Relaxed crystal structures

Ba2Bi2OSe4 (P4/mmm), relaxed in r2SCAN:
{"group": "P4/mmm", "cell": {"a": 4.165, "c": 14.805}, "sites": [["Ba", "1a", 0, 0, 0], ["Ba", "1b", 0, 0, 0.5], ["Bi", "2h", 0.5, 0.5, 0.2117], ["O", "1c", 0.5, 0.5, 0], ["Se", "2g", 0, 0, 0.2199], ["Se", "2h", 0.5, 0.5, 0.3911]]}

Ba2Bi2OSe4 (Pnma), relaxed in r2SCAN:
{"group": "Pnma", "cell": {"a": 10.015, "b": 4.245, "c": 25.862}, "sites": [["Ba", "4c", 0.4457, 0.75, 0.0663], ["Ba", "4c", 0.7421, 0.25, 0.2237], ["Bi", "4c", 0.197, 0.25, 0.9763], ["Bi", "4c", 0.0947, 0.25, 0.1361], ["O", "4c", 0.3836, 0.25, 0.0107], ["Se", "4c", 0.1155, 0.75, 0.0575], ["Se", "4c", 1.0167, 0.75, 0.2167], ["Se", "4c", 0.3501, 0.25, 0.1622], ["Se", "4c", 0.7336, 0.25, 0.0953]]}

Ba2Bi2OSe4 (P21/m), relaxed in r2SCAN:
{"group": "P2_1/m", "cell": {"a": 9.697, "b": 4.253, "c": 13.314, "beta": 105.04}, "sites": [["Ba", "2e", 0.0342, 0.75, 0.132], ["Ba", "2e", 0.7648, 0.75, 0.3155], ["Bi", "2e", 0.3443, 0.25, 0.063], ["Bi", "2e", 0.3234, 0.25, 0.3841], ["O", "2e", 0.129, 0.25, 0.059], ["Se", "2e", 0.395, 0.75, 0.2327], ["Se", "2e", 0.2897, 0.75, 0.9018], ["Se", "2e", 0.0296, 0.25, 0.3325], ["Se", "2e", 0.3437, 0.75, 0.5333]]}

Ba2Bi2OSe4 (P21/m), relaxed in r2SCAN:
{"group": "P2_1/m", "cell": {"a": 12.007, "b": 4.3, "c": 11.025, "beta": 90.92}, "sites": [["Ba", "2e", 0.4132, 0.75, 0.1305], ["Ba", "2e", 0.1844, 0.75, 0.5102], ["Bi", "2e", 0.269, 0.25, 0.8657], ["Bi", "2e", 0.0691, 0.25, 0.1808], ["O", "2e", 0.397, 0.25, 0.9937], ["Se", "2e", 0.3722, 0.75, 0.7336], ["Se", "2e", 0.1433, 0.75, 0.0155], ["Se", "2e", 0.2643, 0.25, 0.3144], ["Se", "2e", 0.963, 0.75, 0.3291]]}

Ba2Bi2OSe4 (Pnma), relaxed in r2SCAN:
{"group": "Pnma", "cell": {"a": 11.732, "b": 4.305, "c": 22.033}, "sites": [["Ba", "4c", 0.4139, 0.75, 0.0663], ["Ba", "4c", 0.1955, 0.75, 0.2603], ["Bi", "4c", 0.2577, 0.25, 0.9398], ["Bi", "4c", 0.0627, 0.25, 0.1022], ["O", "4c", 0.3943, 0.25, 0.9983], ["Se", "4c", 0.376, 0.75, 0.8671], ["Se", "4c", 0.141, 0.75, 0.0081], ["Se", "4c", 0.268, 0.25, 0.1602], ["Se", "4c", 0.966, 0.75, 0.1732]]}

Ba2Bi2OSe4 (P21/m), relaxed in r2SCAN:
{"group": "P2_1/m", "cell": {"a": 12.326, "b": 4.329, "c": 10.402, "beta": 92.72}, "sites": [["Ba", "2e", 0.421, 0.75, 0.142], ["Ba", "2e", 0.0554, 0.25, 0.2009], ["Bi", "2e", 0.267, 0.25, 0.866], ["Bi", "2e", 0.206, 0.75, 0.5198], ["O", "2e", 0.4027, 0.25, 0.997], ["Se", "2e", 0.3694, 0.75, 0.713], ["Se", "2e", 0.1581, 0.75, 1.0094], ["Se", "2e", 0.2895, 0.25, 0.3639], ["Se", "2e", 0.9276, 0.75, 0.3588]]}

Ba2Bi2OSe4 (C2/m), relaxed in r2SCAN:
{"group": "C2/m", "cell": {"a": 14.437, "b": 4.278, "c": 35.807, "beta": 101.94}, "sites": [["O", "4i", 0.2706, 0, 0.0352], ["Ba", "4i", 0.3682, 0.5, 0.0258], ["Bi", "4i", 0.2084, 0, 0.0834], ["Se", "4i", 0.3543, 0.5, 0.1195], ["Se", "4i", 0.0773, 0.5, 0.0525], ["Bi", "4i", 0.5019, 0, 0.15], ["Se", "4i", 0.6377, 0.5, 0.1663], ["Se", "4i", 0.4686, 0, 0.2214], ["Ba", "4i", 0.2983, 0.5, 0.2047], ["O", "4i", 0.2356, 0.5, 0.4652], ["Ba", "4i", 0.342, 0, 0.4745], ["Bi", "4i", 0.1248, 0.5, 0.4163], ["Se", "4i", 0.2305, 0, 0.3801], ["Se", "4i", 0.022, 0, 0.4466], ["Bi", "4i", 0.356, 0.5, 0.3549], ["Se", "4i", 0.4715, 0, 0.3352], ["Se", "4i", 0.2452, 0.5, 0.2849], ["Ba", "4i", 0.086, 0, 0.2913]]}

Ba2Bi2OSe4 (P21/m), relaxed in r2SCAN:
{"group": "P2_1/m", "cell": {"a": 8.028, "b": 4.363, "c": 15.185, "beta": 88.01}, "sites": [["Ba", "2e", 0.8393, 0.75, 0.0909], ["Ba", "2e", 0.4331, 0.75, 0.3681], ["Bi", "2e", 0.2388, 0.25, 0.1534], ["Bi", "2e", 0.8965, 0.25, 0.3772], ["O", "2e", 0.0279, 0.25, 0.0798], ["Se", "2e", 0.0665, 0.75, 0.2818], ["Se", "2e", 0.3808, 0.75, 0.0606], ["Se", "2e", 0.6499, 0.25, 0.2584], ["Se", "2e", 0.751, 0.75, 0.496]]}

Ba2Bi2OSe4 (C2/m), relaxed in r2SCAN:
{"group": "C2/m", "cell": {"a": 23.996, "b": 4.295, "c": 11.838, "beta": 113.37}, "sites": [["Ba", "4i", 0.186, 0, 0.3604], ["Ba", "2a", 0, 0, 0], ["Ba", "2c", 0, 0, 0.5], ["Bi", "4i", 0.3164, 0.5, 0.3143], ["Bi", "4i", 0.1535, 0.5, 0.9812], ["O", "4i", 0.2565, 0.5, 0.4005], ["Se", "4i", 0.3929, 0, 0.4894], ["Se", "4i", 0.2474, 0, 0.142], ["Se", "4i", 0.0996, 0.5, 0.1462], ["Se", "4i", 0.0817, 0, 0.8283]]}

Ba2Bi2OSe4 (C2/m), relaxed in r2SCAN:
{"group": "C2/m", "cell": {"a": 14.262, "b": 4.303, "c": 18.148, "beta": 87.18}, "sites": [["Ba", "4i", 0.3521, 0.5, 0.05], ["Ba", "4i", 0.1687, 0.5, 0.3994], ["Bi", "4i", 0.156, 0, 0.1617], ["Bi", "4i", 0.41, 0, 0.2859], ["O", "4i", 0.249, 0, 0.0677], ["Se", "4i", 0.2774, 0.5, 0.2322], ["Se", "4i", 0.0422, 0.5, 0.1028], ["Se", "4i", 0.5358, 0.5, 0.3205], ["Se", "4i", 0.331, 0, 0.4225]]}

Ba2Bi2OSe4 (C2/m), relaxed in r2SCAN:
{"group": "C2/m", "cell": {"a": 31.129, "b": 4.366, "c": 8.016, "beta": 102.75}, "sites": [["Ba", "4i", 0.204, 0, 0.1144], ["Ba", "4i", 0.0631, 0, 0.3813], ["Bi", "4i", 0.1739, 0.5, 0.6812], ["Bi", "4i", 0.0625, 0.5, 0.9062], ["O", "4i", 0.2102, 0.5, 0.9293], ["Se", "4i", 0.1096, 0, 0.7911], ["Se", "4i", 0.2202, 0, 0.587], ["Se", "4i", 0.1205, 0.5, 0.2161], ["Se", "2a", 0, 0, 0], ["Se", "2d", 0, 0.5, 0.5]]}

BaSrBi2OSe4 (P21/m), relaxed in r2SCAN:
{"group": "P2_1/m", "cell": {"a": 11.989, "b": 4.261, "c": 10.666, "beta": 91.32}, "sites": [["Ba", "2e", 0.4144, 0.75, 0.1375], ["Sr", "2e", 0.1764, 0.75, 0.5098], ["Bi", "2e", 0.2689, 0.25, 0.8605], ["Bi", "2e", 0.0686, 0.25, 0.1848], ["O", "2e", 0.3982, 0.25, 0.9935], ["Se", "2e", 0.3677, 0.75, 0.7201], ["Se", "2e", 0.1445, 0.75, 0.017], ["Se", "2e", 0.2617, 0.25, 0.3291], ["Se", "2e", 0.9605, 0.75, 0.3373]]}

BaSrBi2OSe4 (P21/m), relaxed in r2SCAN:
{"group": "P2_1/m", "cell": {"a": 7.756, "b": 4.329, "c": 15.264, "beta": 87.87}, "sites": [["Ba", "2e", 0.8346, 0.75, 0.091], ["Sr", "2e", 0.4344, 0.75, 0.3759], ["Bi", "2e", 0.2426, 0.25, 0.155], ["Bi", "2e", 0.8976, 0.25, 0.3804], ["O", "2e", 0.0239, 0.25, 0.0814], ["Se", "2e", 0.0754, 0.75, 0.286], ["Se", "2e", 0.3839, 0.75, 0.0603], ["Se", "2e", 0.6322, 0.25, 0.2679], ["Se", "2e", 0.7437, 0.75, 0.4997]]}

Ba2Bi2OSe4 (P21/m), relaxed in r2SCAN+rVV10:
{"group": "P2_1/m", "cell": {"a": 7.982, "b": 4.342, "c": 14.944, "beta": 88.47}, "sites": [["Ba", "2e", 0.8381, 0.75, 0.0911], ["Ba", "2e", 0.4357, 0.75, 0.3654], ["Bi", "2e", 0.2411, 0.25, 0.1556], ["Bi", "2e", 0.8988, 0.25, 0.3792], ["O", "2e", 0.0291, 0.25, 0.0803], ["Se", "2e", 0.0657, 0.75, 0.2826], ["Se", "2e", 0.3839, 0.75, 0.0615], ["Se", "2e", 0.6522, 0.25, 0.2561], ["Se", "2e", 0.7506, 0.75, 0.4984]]}

Ba2Bi2OSe4 (P212121), relaxed in r2SCAN:
{"group": "P2_12_12_1", "cell": {"a": 7.805, "b": 9.362, "c": 14.924}, "sites": [["Ba", "4a", 0.1199, 0.0097, 0.103], ["Ba", "4a", 0.1705, 0.5023, 0.0915], ["Bi", "4a", 0.1536, 0.313, 0.8492], ["Bi", "4a", 0.2007, 0.7114, 0.8602], ["O", "4a", 0.2305, 0.5019, 0.4094], ["Se", "4a", 0.0144, 0.2645, 0.2506], ["Se", "4a", 0.0178, 0.9935, 0.7625], ["Se", "4a", 0.0827, 0.7725, 0.5209], ["Se", "4a", 0.1113, 0.2151, 0.5101]]}

Ba2Bi2OSe4 (P212121), relaxed in r2SCAN+rVV10:
{"group": "P2_12_12_1", "cell": {"a": 7.737, "b": 9.291, "c": 14.759}, "sites": [["Ba", "4a", 0.1189, 0.0078, 0.1019], ["Ba", "4a", 0.1676, 0.5021, 0.0929], ["Bi", "4a", 0.1546, 0.3104, 0.8497], ["Bi", "4a", 0.1971, 0.7123, 0.8595], ["O", "4a", 0.2317, 0.5013, 0.4095], ["Se", "4a", 0.0107, 0.2612, 0.2503], ["Se", "4a", 0.0187, 0.9958, 0.763], ["Se", "4a", 0.0871, 0.7724, 0.5194], ["Se", "4a", 0.1093, 0.217, 0.5116]]}
